Relaxed surfaces of Ti4Ta2C5 (C2/m)

Miller indices refer to the conventional cell with roughly a = 5.4 Å, b = 9.3 Å, c = 5.4 Å, beta = 109.8°. A slab's termination, or an adsorbate's site, needn't be the most stable one. Unless it was free, the lattice is the bulk crystal's, which may come from another functional.

A (131) slab (20 C, 8 Ta and 16 Ti atoms), relaxed in r2SCAN:
44
Lattice="6.914 0 0 -2.7418 8.3225 0 0 0 21.6745" pbc="T T F"
C 2.108 0.653 7.473
C -0.66 2.057 7.538
C 3.524 3.467 7.456
C 0.724 4.857 7.527
C 2.161 7.609 7.485
Ti 4.133 1.37 7.55
Ti 2.699 5.469 7.61
Ta -0.012 0.113 7.677
Ti 1.492 2.728 7.667
Ta -1.308 4.004 7.669
Ti 0.171 7.005 7.663
C 0.057 0.002 9.737
Ti 2.086 0.639 9.734
C 1.443 2.746 9.744
C -1.308 4.129 9.72
Ti 0.732 4.851 9.67
C 2.827 5.526 9.734
C 0.06 6.92 9.718
Ti -0.528 2.121 9.81
Ta 3.463 3.536 9.758
Ti -1.951 6.21 9.84
Ta 2.171 7.508 9.765
Ti -2.716 8.312 11.834
C 2.162 0.674 11.941
Ta 1.527 2.663 11.916
C 3.547 3.454 11.931
Ti 5.518 4.078 11.865
Ti 2.903 5.56 11.941
C -1.982 6.197 11.938
Ta 0.077 7.014 11.909
Ti 4.257 1.348 12.005
C -0.616 2.071 11.955
C 2.187 7.602 11.956
Ta -0.617 2.196 14.005
Ti 3.497 3.471 14.007
Ta -1.913 6.086 13.998
Ti 2.077 7.517 14.012
Ti 2.291 0.73 14.064
C 4.265 1.343 14.147
C -1.265 4.142 14.136
Ti 0.857 4.829 14.124
C 1.466 2.732 14.218
C 2.881 5.546 14.201
C 0.087 6.913 14.19

A (131) slab with H added as an adsorbate (20 C, 1 H, 8 Ta and 16 Ti atoms), relaxed in r2SCAN with the first 22 atoms held:
45
Lattice="6.914 0 0 -2.7418 8.3225 0 0 0 21.6745" pbc="T T F"
C 2.108 0.653 6.223
C 3.524 3.467 6.206
C 2.161 7.609 6.235
Ti 4.133 1.37 6.3
C -0.66 2.057 6.288
C 0.724 4.857 6.277
Ta -0.012 0.113 6.427
Ti 1.492 2.728 6.417
Ta -1.308 4.004 6.419
Ti 2.699 5.469 6.36
Ti 0.171 7.005 6.413
Ti 0.732 4.851 8.42
C 0.057 0.002 8.487
Ti 2.086 0.639 8.484
C 1.443 2.746 8.494
Ta 3.463 3.536 8.508
C -1.308 4.129 8.47
C 2.827 5.526 8.484
C 0.06 6.92 8.468
Ta 2.171 7.508 8.515
Ti -0.528 2.121 8.56
Ti -1.951 6.21 8.59
Ti 5.518 4.078 10.616
Ti -2.712 8.313 10.568
C 2.159 0.672 10.694
C -0.618 2.068 10.704
Ta 1.526 2.666 10.664
C 3.549 3.452 10.683
Ti 2.902 5.559 10.688
C -1.986 6.199 10.687
Ta 0.075 7.013 10.659
C 2.186 7.602 10.707
Ti 4.254 1.346 10.753
Ta -1.912 6.076 12.747
Ti 2.298 0.729 12.809
Ta -0.624 2.207 12.754
Ti 3.494 3.468 12.761
Ti 2.067 7.514 12.76
H -2.648 8.284 12.782
C 4.267 1.339 12.906
C -1.268 4.141 12.892
Ti 0.854 4.83 12.884
C 0.083 6.913 12.948
C 1.465 2.727 12.975
C 2.878 5.548 12.96

A (131) slab (20 C, 8 Ta and 16 Ti atoms), relaxed in HSE06+D4 with the first 22 atoms held:
44
Lattice="6.914 0 0 -2.7418 8.3225 0 0 0 21.6745" pbc="T T F"
C 2.108 0.653 6.223
C 3.524 3.467 6.206
C 2.161 7.609 6.235
Ti 4.133 1.37 6.3
C -0.66 2.057 6.288
C 0.724 4.857 6.277
Ta -0.012 0.113 6.427
Ti 1.492 2.728 6.417
Ta -1.308 4.004 6.419
Ti 2.699 5.469 6.36
Ti 0.171 7.005 6.413
Ti 0.732 4.851 8.42
C 0.057 0.002 8.487
Ti 2.086 0.639 8.484
C 1.443 2.746 8.494
Ta 3.463 3.536 8.508
C -1.308 4.129 8.47
C 2.827 5.526 8.484
C 0.06 6.92 8.468
Ta 2.171 7.508 8.515
Ti -0.528 2.121 8.56
Ti -1.951 6.21 8.59
Ta 1.532 2.663 10.641
Ti 5.511 4.072 10.589
Ta 0.081 7.016 10.634
Ti -2.716 8.317 10.56
C 2.164 0.675 10.664
Ti 4.257 1.346 10.731
C -0.624 2.066 10.674
C 3.553 3.455 10.662
Ti 2.913 5.566 10.663
C -1.988 6.196 10.655
C 2.194 7.607 10.687
Ta -0.614 2.199 12.714
Ti 3.493 3.472 12.715
Ta -1.909 6.081 12.706
Ti 2.068 7.512 12.722
Ti 2.296 0.732 12.769
C 4.258 1.34 12.847
C -1.262 4.141 12.835
Ti 0.858 4.83 12.828
C 1.468 2.736 12.932
C 2.878 5.54 12.9
C 0.095 6.909 12.905

A (131) slab with H added as an adsorbate (20 C, 1 H, 8 Ta and 16 Ti atoms), relaxed in HSE06+D4 with the first 22 atoms held:
45
Lattice="6.914 0 0 -2.7418 8.3225 0 0 0 21.6745" pbc="T T F"
C 2.108 0.653 6.223
C 3.524 3.467 6.206
C 2.161 7.609 6.235
Ti 4.133 1.37 6.3
C -0.66 2.057 6.288
C 0.724 4.857 6.277
Ta -0.012 0.113 6.427
Ti 1.492 2.728 6.417
Ta -1.308 4.004 6.419
Ti 2.699 5.469 6.36
Ti 0.171 7.005 6.413
Ti 0.732 4.851 8.42
C 0.057 0.002 8.487
Ti 2.086 0.639 8.484
C 1.443 2.746 8.494
Ta 3.463 3.536 8.508
C -1.308 4.129 8.47
C 2.827 5.526 8.484
C 0.06 6.92 8.468
Ta 2.171 7.508 8.515
Ti -0.528 2.121 8.56
Ti -1.951 6.21 8.59
Ti -2.711 8.316 10.536
Ta 1.531 2.666 10.639
Ti 5.51 4.072 10.589
Ta 0.075 7.015 10.635
C 2.161 0.673 10.669
Ti 4.256 1.343 10.731
C -0.625 2.063 10.673
C 3.555 3.452 10.663
Ti 2.911 5.564 10.661
C -1.993 6.198 10.654
C 2.193 7.603 10.689
Ta -0.623 2.213 12.713
Ti 3.488 3.47 12.716
Ta -1.906 6.062 12.707
Ti 2.056 7.503 12.72
Ti 2.308 0.733 12.767
C -1.262 4.14 12.84
Ti 0.857 4.825 12.83
H -2.643 8.295 12.839
C 4.265 1.336 12.854
C 1.471 2.733 12.937
C 2.876 5.54 12.904
C 0.091 6.912 12.913
